Relaxed point defects in Ag2CNSClO4 (C2/c)

Each is one defect in a periodic cell, named by the atoms that it adds and removes. Nearby atoms may have rearranged, and its site needn't be the most stable one. Unless it was free, the lattice is the bulk crystal's, which may come from another functional.

One interstitial Mg atom (Ag24C12Cl12MgN12O48S12, charge +2), loosely relaxed in r2SCAN:
121
Lattice="-7.6047 7.1507 0.0504 -7.6047 -7.1507 0.0504 -6.2969 0 17.0568" pbc="T T T"
Ag -3.781 -1.114 0.062
Ag -3.84 3.386 0.07
N -9.28 -3.669 0.198
N -1.557 -1.299 0.181
N -9.449 1.028 0.544
Mg -11.477 0.323 0.701
C -8.557 -3.704 1.129
O -11.534 3.532 1.128
C -8.547 5.819 1.24
C -8.594 1.026 1.369
O -4.308 1.258 1.424
O -12.29 -1.11 1.879
Ag -6.314 -1.472 2.264
O -9.993 -1.24 2.309
Ag -6.438 3.366 2.343
S -7.525 -3.747 2.403
O -11.656 1.559 2.408
Ag -14.371 0.968 2.456
S -7.48 0.976 2.541
Cl -11.343 3.018 2.463
S -7.662 5.752 2.62
Cl -3.798 0.828 2.714
Cl -11.277 -1.635 2.834
O -3.922 -0.631 2.786
O -2.405 1.177 2.846
O -11.424 -3.066 2.861
O -9.976 3.171 2.885
O -12.231 3.63 3.401
O -4.577 1.432 3.764
O -11.497 -1.062 4.123
Ag -9.105 -4.004 4.359
Ag -9.384 5.67 4.391
Ag -9.103 1.035 4.487
O -6.179 -0.959 4.748
O -13.722 1.393 4.812
O -6.131 3.809 4.778
O -8.447 -1.352 5.32
O -15.948 1.003 5.547
O -8.352 3.549 5.581
O -6.833 -3.035 5.69
Cl -7.07 -1.591 5.701
O -14.311 -0.661 5.844
Cl -14.544 0.777 5.842
O -6.813 1.772 5.791
Cl -6.961 3.23 5.819
S -10.835 -3.836 6.174
S -10.894 1.143 6.224
S -11.036 5.77 6.231
Ag -4.43 0.983 6.403
Ag -11.965 -1.529 6.518
Ag -12.1 3.366 6.502
O -6.808 -1.082 7.024
O -14.198 1.333 7.122
O -14.136 -3.433 7.154
C -9.806 -3.719 7.447
C -9.851 1.218 7.487
C -9.954 5.821 7.473
N -9.083 -3.606 8.374
N -16.802 -1.281 8.424
N -9.108 1.255 8.402
Ag -6.916 -3.443 8.568
Ag -14.656 -1.205 8.603
Ag -6.967 1.143 8.6
N -12.485 -1.077 8.682
N -4.823 1.127 8.763
N -12.376 3.716 8.896
C -11.736 -0.994 9.593
C -11.683 -5.949 9.724
C -11.62 3.754 9.799
O -14.967 1.137 9.992
O -14.845 -3.736 10.17
O -7.388 -1.3 10.179
Ag -9.641 -3.238 10.603
Ag -9.45 1.431 10.715
Ag -17.106 -0.97 10.817
S -10.729 -0.915 10.875
S -10.624 -5.84 10.974
S -10.53 3.785 11.034
Cl -14.597 1.661 11.276
O -14.839 3.09 11.327
Cl -14.492 -3.212 11.461
O -14.718 -1.756 11.458
Cl -6.912 -0.827 11.458
O -7.035 0.627 11.495
O -13.185 1.429 11.543
O -13.121 5.978 11.694
O -13.095 -3.45 11.757
O -15.386 0.999 12.313
O -15.325 -3.809 12.483
O -7.712 -1.412 12.517
Ag -12.673 -0.748 12.65
Ag -12.253 -5.712 12.856
Ag -12.127 3.963 12.925
O -9.716 -3.677 13.101
O -9.372 0.995 13.238
O -10.675 -1.608 13.784
O -16.871 -1.448 13.935
Cl -10.358 -2.952 14.16
O -11.507 1.148 14.269
Ag -14.2 1.226 14.446
Cl -10.103 1.469 14.381
O -19.107 -1.079 14.537
O -9.967 2.927 14.481
O -11.509 -3.654 14.638
O -17.564 0.717 14.592
S -13.871 3.685 14.719
S -13.817 -5.864 14.818
S -14.047 -1.196 14.846
Cl -17.741 -0.704 14.786
Ag -7.478 -0.919 14.949
Ag -15.084 -3.566 14.971
O -9.375 -2.817 15.279
O -9.543 0.879 15.585
C -12.765 -6.018 16.064
C -12.984 -1.202 16.095
Ag -16.057 2.51 16.117
C -12.953 3.605 16.088
O -17.413 -1.016 16.202
N -12.259 -1.227 17.025
N -19.605 0.992 16.999
N -12.316 3.571 17.08

One interstitial Mg atom (Ag24C12Cl12MgN12O48S12), loosely relaxed in r2SCAN:
121
Lattice="-7.6047 7.1507 0.0504 -7.6047 -7.1507 0.0504 -6.2969 0 17.0568" pbc="T T T"
Ag -3.836 3.459 0.033
Ag -4.293 -1.125 0.138
Ag -11.456 1.309 0.142
N -2.242 -1.006 0.202
N -9.303 -3.53 0.265
N -9.31 1.094 0.294
Ag -14.588 -0.163 0.972
C -8.553 -3.605 1.176
C -8.54 1.036 1.184
O -4.274 1.413 1.611
O -11.764 -1.081 1.656
O -11.796 3.711 1.707
Ag -6.635 3.326 1.966
Ag -6.413 -1.456 2.279
S -7.479 -3.744 2.396
S -7.441 0.983 2.404
S -7.559 5.45 2.638
O -11.773 1.635 2.835
O -11.242 -2.982 2.944
Cl -11.147 -1.548 2.857
Cl -3.833 0.932 2.897
O -9.792 -1.112 2.97
O -4.064 -0.51 2.968
Cl -11.541 3.053 2.962
O -2.424 1.184 3.087
O -10.158 3.266 3.367
O -4.6 1.586 3.939
O -11.871 -0.98 4.037
O -12.417 3.617 3.983
Ag -9.433 5.661 4.087
Ag -9.051 -3.85 4.317
Ag -9.002 1.148 4.343
Mg -13.798 -1.177 4.437
O -14.08 1.038 4.681
O -6.224 -0.866 4.853
O -13.555 -3.049 5.242
O -6.961 -2.898 5.833
O -8.389 -1.012 5.801
O -6.675 1.942 5.805
O -8.209 3.73 5.833
Cl -7.013 -1.443 5.913
Cl -14.573 0.896 6.045
O -15.96 1.2 6.132
Cl -6.852 3.352 6.081
S -10.796 5.899 6.138
S -10.666 -3.67 6.243
S -10.701 1.187 6.203
O -14.361 -0.564 6.325
Ag -4.28 1.05 6.351
Ag -11.881 3.549 6.383
Ag -11.309 -1.257 6.701
O -13.806 1.651 6.978
O -6.468 -1.041 7.196
O -14.066 -3.521 7.487
C -9.748 1.233 7.539
C -9.81 5.882 7.456
C -9.685 -3.644 7.56
N -8.998 -3.604 8.518
N -16.732 -1.281 8.467
N -9.07 1.236 8.504
Ag -6.875 1.156 8.607
N -4.678 1.216 8.652
N -12.221 3.597 8.701
Ag -14.407 3.718 8.67
Ag -14.493 -1.272 8.781
N -12.24 -1.17 8.822
C -11.567 -5.896 9.641
C -11.541 3.61 9.665
C -11.556 -1.144 9.788
O -14.916 1.031 9.872
O -7.41 -1.303 9.971
O -7.4 3.381 10.004
Ag -9.459 -3.396 10.847
Ag -17.18 -1.071 10.82
Ag -9.48 1.309 10.844
S -10.549 -5.857 10.924
S -10.594 3.643 11.001
S -10.598 -1.1 11.114
Cl -6.795 -0.87 11.207
Cl -14.498 1.464 11.189
Cl -14.557 -3.262 11.329
O -6.913 0.58 11.298
O -14.629 2.924 11.256
O -13.013 5.906 11.293
O -14.764 -1.811 11.356
O -13.117 1.116 11.418
O -13.144 -3.515 11.501
O -15.343 0.869 12.194
O -7.51 -1.478 12.318
O -15.323 -3.868 12.385
Ag -12.182 -5.561 12.765
Ag -12.345 3.701 12.779
Ag -12.393 -1.021 12.891
O -9.317 -3.873 13.317
O -9.249 0.896 13.321
O -17.123 -1.494 13.378
O -11.514 1.125 13.987
O -11.511 -3.371 14.067
O -11.73 6.019 14.098
O -9.821 -1.745 14.241
O -10.047 2.962 14.168
Cl -10.096 -3.162 14.324
O -17.727 0.593 14.321
Cl -10.15 1.505 14.281
Cl -17.937 -0.857 14.391
S -13.963 -5.501 14.499
S -14.261 -1.036 14.579
Ag -7.231 -0.953 14.598
S -14.041 3.473 14.578
Ag -15.375 -3.326 14.999
Ag -15.371 1.332 14.957
O -9.744 -3.664 15.627
O -9.784 1.112 15.611
O -17.544 -1.322 15.697
C -12.95 -5.627 15.759
C -12.988 3.407 15.828
C -13.314 -1.109 15.913
C -7.514 -0.858 16.707
N -19.872 1.329 16.76
N -12.254 3.372 16.751
N -12.643 -1.162 16.879

One interstitial Mg atom (Ag24C12Cl12MgN12O48S12, charge +1, atomic moments summing to 0.6 μB), loosely relaxed in r2SCAN:
121
Lattice="-7.6047 7.1507 0.0504 -7.6047 -7.1507 0.0504 -6.2969 0 17.0568" pbc="T T T"
Ag -3.828 3.545 0.032
Ag -3.799 -1.047 0.057
N -1.565 -1.148 0.181
N -9.309 -3.609 0.287
Mg -11.556 0.405 0.544
N -9.545 0.7 0.788
C -8.577 -3.654 1.21
O -11.38 3.601 1.191
C -8.491 5.902 1.19
O -4.161 1.304 1.484
O -11.873 -1.219 1.638
C -8.667 0.703 1.59
Ag -6.476 3.262 2.069
Ag -6.275 -1.43 2.278
O -11.82 1.586 2.346
S -7.506 -3.709 2.451
Cl -11.357 2.992 2.502
S -7.509 5.739 2.502
S -7.396 0.938 2.585
Ag -14.398 0.999 2.558
O -3.838 -0.642 2.784
Cl -3.715 0.818 2.774
O -9.933 -5.989 3.038
O -11.62 -3.088 3
Cl -11.429 -1.662 2.979
O -10.019 2.985 3.023
O -10.047 -1.337 3.165
O -12.251 3.661 3.396
O -4.543 1.378 3.814
O -12.252 -1.007 3.952
Ag -9.082 -3.868 4.397
Ag -9.153 5.639 4.352
Ag -9.005 0.929 4.534
O -6.092 -0.98 4.82
O -6.227 3.781 4.757
O -13.743 1.44 4.905
O -8.31 -1.332 5.591
O -15.957 1.162 5.708
O -8.39 3.534 5.69
O -6.703 -3.043 5.81
Cl -6.91 -1.593 5.842
O -14.414 -0.605 5.904
Cl -14.566 0.846 5.946
O -6.826 1.77 5.863
Cl -6.982 3.23 5.853
S -10.887 5.785 6.144
S -10.844 -3.737 6.177
S -10.872 1.071 6.192
Ag -11.97 -1.431 6.449
Ag -4.365 0.994 6.366
Ag -11.932 3.38 6.42
O -6.525 -1.089 7.138
O -14.098 -3.403 7.159
O -14.136 1.338 7.226
C -9.883 5.837 7.448
C -9.839 -3.65 7.474
C -9.851 1.149 7.48
N -9.126 -3.579 8.412
N -16.785 -1.26 8.442
N -9.13 1.199 8.412
Ag -6.929 -3.497 8.59
Ag -14.62 -1.224 8.623
Ag -6.96 1.173 8.583
N -12.439 -1.101 8.681
N -4.779 1.18 8.688
N -12.342 3.662 8.797
C -11.714 -1.031 9.612
C -11.671 -5.921 9.679
C -11.595 3.707 9.707
O -7.409 -1.304 10.043
O -14.991 1.112 9.964
O -14.833 -3.697 10.083
Ag -9.637 -3.293 10.688
Ag -17.117 -0.972 10.837
Ag -9.512 1.362 10.754
S -10.742 -0.969 10.922
S -10.657 -5.833 10.966
S -10.52 3.746 10.953
Cl -6.929 -0.837 11.324
Cl -14.589 1.605 11.255
O -14.801 3.041 11.321
Cl -14.5 -3.212 11.398
O -14.725 -1.76 11.436
O -7.059 0.619 11.367
O -5.535 -1.177 11.501
O -13.182 1.339 11.492
O -13.106 -3.455 11.698
O -15.383 0.954 12.286
O -15.34 -3.846 12.386
O -7.728 -1.42 12.38
Ag -12.355 -5.663 12.826
Ag -12.647 -0.743 12.753
Ag -12.144 3.918 12.804
O -9.571 -3.676 13.195
O -9.315 0.958 13.297
O -10.588 -1.625 13.832
O -16.893 -1.377 13.761
O -11.522 1.259 14.123
Cl -10.31 -2.982 14.215
O -19.166 -1.097 14.316
O -17.723 0.768 14.33
Cl -10.12 1.52 14.352
O -9.924 2.975 14.392
O -11.514 -3.694 14.532
Cl -17.821 -0.647 14.565
Ag -14.533 1.201 14.599
S -13.872 3.776 14.582
S -13.957 -5.877 14.776
S -14.052 -1.264 14.839
Ag -7.483 -1.037 14.894
Ag -15.134 -3.556 14.983
O -9.464 -2.877 15.421
O -9.7 0.971 15.624
C -12.88 3.783 15.883
C -12.883 -6.028 16.002
O -17.502 -0.88 15.989
C -12.991 -1.281 16.087
Ag -15.908 2.545 16.463
N -19.713 0.987 16.928
N -12.251 3.735 16.884
N -12.267 -1.277 17.018
